Relaxed crystal structures

Tl2SrCl4 (I4/mmm), relaxed in r2SCAN+rVV10:
{"group": "I4/mmm", "cell": {"a": 5.069, "c": 15.347}, "sites": [["Sr", "2a", 0, 0, 0], ["Tl", "4e", 0, 0, 0.2812], ["Cl", "8g", 0, 0.5, 0.1113]]}

Cs2SrCl4 (I4/mmm), relaxed in r2SCAN+rVV10:
{"group": "I4/mmm", "cell": {"a": 5.293, "c": 15.687}, "sites": [["Sr", "2a", 0, 0, 0], ["Cs", "4e", 0, 0, 0.2653], ["Cl", "8g", 0, 0.5, 0.1088]]}

Rb2SrCl4 (I4/mmm), relaxed in r2SCAN+rVV10:
{"group": "I4/mmm", "cell": {"a": 5.172, "c": 15.061}, "sites": [["Sr", "2a", 0, 0, 0], ["Rb", "4e", 0, 0, 0.2648], ["Cl", "8g", 0, 0.5, 0.1149]]}

Sr2ICl3 (Pn-3m), relaxed in r2SCAN+rVV10:
{"group": "Pn-3m", "origin": 2, "cell": {"a": 7.269}, "sites": [["Sr", "4b", 0, 0, 0], ["I", "2a", 0.25, 0.25, 0.25], ["Cl", "6d", 0.25, 0.75, 0.75]]}

Tl2SrCl4 (Amm2), relaxed in r2SCAN+rVV10:
{"group": "Amm2", "cell": {"a": 4.71, "b": 7.825, "c": 11.251}, "sites": [["Sr", "2a", 0, 0, 0.01], ["Tl", "2a", 0, 0, 0.411], ["Tl", "2b", 0.5, 0, 0.6802], ["Cl", "4e", 0.5, 0.2175, -0.049], ["Cl", "4d", 0, 0.2376, 0.2043]]}

Tl2SrCl4 (I4/mmm), relaxed in r2SCAN:
{"group": "I4/mmm", "cell": {"a": 5.113, "c": 15.648}, "sites": [["Sr", "2a", 0, 0, 0], ["Tl", "4e", 0, 0, 0.2862], ["Cl", "8g", 0, 0.5, 0.1099]]}

Tl3SrCl5 (Cm), relaxed in r2SCAN+rVV10:
{"group": "Cm", "cell": {"a": 15.992, "b": 5.039, "c": 6.771, "beta": 107.84}, "sites": [["Sr", "2a", 0.005, 0, 0.02], ["Tl", "2a", 0.2064, 0, 0.7191], ["Tl", "2a", 0.7788, 0, 0.1716], ["Tl", "2a", 0.4138, 0, 0.5216], ["Cl", "2a", 0.1917, 0, 0.2601], ["Cl", "2a", 0.8238, 0, 0.6915], ["Cl", "2a", 0.5882, 0, 0.881], ["Cl", "2a", 0.4102, 0, 0.0635], ["Cl", "2a", 0.0091, 0, 0.4558]]}

Tl3SrCl5 (Cm), relaxed in r2SCAN+rVV10:
{"group": "Cm", "cell": {"a": 15.764, "b": 4.573, "c": 7.867, "beta": 104.89}, "sites": [["Sr", "2a", 0.008, 0, 0.99], ["Tl", "2a", 0.6115, 0, 0.5234], ["Tl", "2a", 0.7827, 0, 0.1627], ["Tl", "2a", 0.3548, 0, 0.5566], ["Cl", "2a", 0.1666, 0, 0.2838], ["Cl", "2a", 0.8193, 0, 0.8068], ["Cl", "2a", 0.605, 0, 0.9156], ["Cl", "2a", 0.4443, 0, 0.1737], ["Cl", "2a", -0.0105, 0, 0.5929]]}

Cs3SrCl5 (Cm), relaxed in PBEsol:
{"group": "Cm", "cell": {"a": 16.386, "b": 4.961, "c": 8.32, "beta": 109.28}, "sites": [["Sr", "2a", 0.005, 0, 0.02], ["Cs", "2a", 0.1889, 0, 0.6469], ["Cs", "2a", 0.7782, 0, 0.0965], ["Cs", "2a", 0.4061, 0, 0.4955], ["Cl", "2a", 0.1857, 0, 0.2321], ["Cl", "2a", 0.8429, 0, 0.7138], ["Cl", "2a", 0.5731, 0, 0.8555], ["Cl", "2a", 0.4077, 0, 0.0439], ["Cl", "2a", -0.0041, 0, 0.3593]]}
